Relaxed structures: Im-3m Ta(100) on Pm-3m Ca3PN(100)

4 cells of Ta(100) on 2 of Ca3PN(100), with [01-1] along [001]; the film is strained by +0.8% and +0.8% in the plane and −1.1% along its normal. The learned potential PET-MAD placed the film on the substrate, for up to three pairs of terminations. DFT then relaxed up to 6 Å on each side of the interface, with the rest of the substrate held and the rest of the film rigid, and the same atoms of each slab alone.

The interface (Ca30N10P10Ta28), relaxed in r2SCAN+rVV10:
78
Lattice="0 4.6974 0 -9.3948 0 0 0 0 48" pbc="T T F"
Ca -3.041 4.697 6.622
N -2.438 2.343 6.716
Ca -0.342 2.348 7.085
P -9.216 0.001 8.892
Ca -6.713 2.347 8.907
Ca -3.012 2.346 8.912
P -4.734 4.694 9.195
Ca -0.01 2.345 11
N -7.024 2.346 11.17
N -2.355 2.347 11.216
Ca -7.08 4.695 11.197
Ca -2.278 4.695 11.177
Ca -4.696 2.343 11.481
P -4.697 0 13.552
P 0 0 13.552
Ca -7.046 2.349 13.552
Ca -2.349 2.349 13.552
Ca -7.046 0 15.9
Ca -2.349 0 15.9
N -7.046 2.349 15.9
Ca -4.697 2.349 15.9
N -2.349 2.349 15.9
Ca 0 2.349 15.9
P -4.697 0 18.249
P 0 0 18.249
Ca -7.046 2.349 18.249
Ca -2.349 2.349 18.249
Ca -7.046 0 20.598
Ca -2.349 0 20.598
N -7.046 2.349 20.598
Ca -4.697 2.349 20.598
N -2.349 2.349 20.598
Ca 0 2.349 20.598
P -4.697 0 22.947
P 0 0 22.947
Ca -7.046 2.349 22.947
Ca -2.349 2.349 22.947
Ca -0.011 2.348 25.034
Ca -7.008 0 25.201
N -7.055 2.349 25.226
Ca -2.391 0 25.456
Ca -4.691 2.348 25.501
N -2.315 2.348 25.478
P -9.328 4.697 27.251
Ca -7.394 2.349 27.454
P -5.021 0 27.574
Ca -1.679 2.348 27.805
Ca -7.483 0 29.535
Ca -4.778 2.349 29.454
N -7.06 2.349 29.863
Ta -7.323 2.348 31.748
Ta -2.537 2.348 32.017
Ta -0.375 4.697 32.038
Ta -4.79 0 32.085
Ta -7.306 4.697 33.325
Ta -4.931 2.348 33.417
Ta -0.244 2.348 33.481
Ta -2.573 4.697 33.555
Ta -7.29 2.348 35.077
Ta -4.962 4.697 35.067
Ta -0.222 4.697 35.098
Ta -2.594 2.348 35.155
Ta -4.934 2.348 36.739
Ta -0.236 2.348 36.739
Ta -7.282 4.697 36.739
Ta -2.585 4.697 36.739
Ta -7.283 2.348 38.395
Ta -2.585 2.348 38.395
Ta -4.934 4.697 38.395
Ta -0.236 4.697 38.395
Ta -4.938 2.346 40.053
Ta -0.241 2.346 40.053
Ta -7.287 4.694 40.053
Ta -2.59 4.694 40.053
Ta -7.288 2.345 41.47
Ta -2.591 2.345 41.47
Ta -4.94 4.694 41.47
Ta -0.242 4.694 41.47

The strained slab of Im-3m Ta(100) alone (Ta28), relaxed in r2SCAN+rVV10:
28
Lattice="0 4.6974 0 -9.3948 0 0 0 0 23.04" pbc="T T F"
Ta -7.28 2.348 6.808
Ta -2.583 2.348 6.808
Ta -4.932 4.696 6.808
Ta -0.235 4.696 6.808
Ta -4.93 2.348 8.222
Ta -0.233 2.348 8.222
Ta -7.279 4.697 8.222
Ta -2.582 4.697 8.222
Ta -4.929 0 9.85
Ta -0.231 0 9.849
Ta -7.277 2.349 9.85
Ta -2.58 2.348 9.85
Ta -7.276 0 11.518
Ta -2.579 0 11.518
Ta -4.927 2.349 11.518
Ta -0.23 2.349 11.518
Ta -4.928 0 13.174
Ta -0.23 0 13.174
Ta -7.276 2.349 13.174
Ta -2.579 2.349 13.174
Ta -4.932 2.347 14.832
Ta -0.234 2.347 14.832
Ta -7.28 4.695 14.832
Ta -2.583 4.695 14.832
Ta -7.282 2.346 16.249
Ta -2.585 2.346 16.249
Ta -4.933 4.695 16.249
Ta -0.236 4.695 16.249

The interface (Ca30N10P10Ta28), relaxed in r2SCAN+rVV10:
78
Lattice="0 4.6974 0 -9.3948 0 0 0 0 48" pbc="T T F"
Ca -1.992 2.349 6.821
P -0.387 4.691 7.185
Ca -7.16 4.694 8.464
Ca -9.29 2.343 8.941
N -6.971 2.348 9.111
N -2.506 2.345 9.076
Ca -2.227 4.695 9.342
Ca -4.748 2.348 9.673
Ca -7.264 2.348 11.419
Ca -2.212 2.346 11.517
P -4.595 0.002 11.595
P -0.056 0.003 11.623
Ca -7.046 0 13.821
Ca -2.349 0 13.821
N -7.046 2.349 13.821
Ca -4.697 2.349 13.821
N -2.349 2.349 13.821
Ca 0 2.349 13.821
P -4.697 0 16.17
P 0 0 16.17
Ca -7.046 2.349 16.17
Ca -2.349 2.349 16.17
Ca -7.046 0 18.519
Ca -2.349 0 18.519
N -7.046 2.349 18.519
Ca -4.697 2.349 18.519
N -2.349 2.349 18.519
Ca 0 2.349 18.519
P -4.697 0 20.867
P 0 0 20.867
Ca -7.046 2.349 20.867
Ca -2.349 2.349 20.867
Ca -7.046 0 23.216
Ca -2.349 0 23.216
N -7.046 2.349 23.216
Ca -4.697 2.349 23.216
N -2.349 2.349 23.216
Ca 0 2.349 23.216
P -9.306 0.001 25.336
P -4.755 0.001 25.482
Ca -6.687 2.35 25.516
Ca -2.827 2.349 25.726
Ca -0.076 2.35 26.866
Ca -6.96 0.002 27.702
N -7.317 2.35 27.783
N -2.178 2.351 28.077
Ca -2 0.002 28.648
Ca -4.495 2.351 28.846
Ca -8.567 2.352 29.681
P -6.539 0.003 30.71
Ta -4.159 0.003 31.638
Ta -2.022 2.348 31.609
Ta -8.855 0.003 31.799
Ta -6.401 2.352 31.842
Ta -8.926 2.352 33.149
Ta -1.864 0.002 33.167
Ta -4.148 2.351 33.26
Ta -6.515 0.003 33.376
Ta -8.928 0.003 34.841
Ta -1.838 2.352 34.829
Ta -4.151 0.003 34.901
Ta -6.544 2.352 34.914
Ta -6.546 0.003 36.52
Ta -1.849 0.003 36.52
Ta -8.895 2.352 36.52
Ta -4.198 2.352 36.52
Ta -8.895 0.003 38.175
Ta -4.198 0.003 38.175
Ta -6.547 2.351 38.175
Ta -1.849 2.351 38.175
Ta -6.551 0.001 39.833
Ta -1.853 0.001 39.833
Ta -8.899 2.349 39.833
Ta -4.202 2.349 39.833
Ta -8.901 0 41.251
Ta -4.204 0 41.251
Ta -6.552 2.349 41.251
Ta -1.855 2.349 41.251
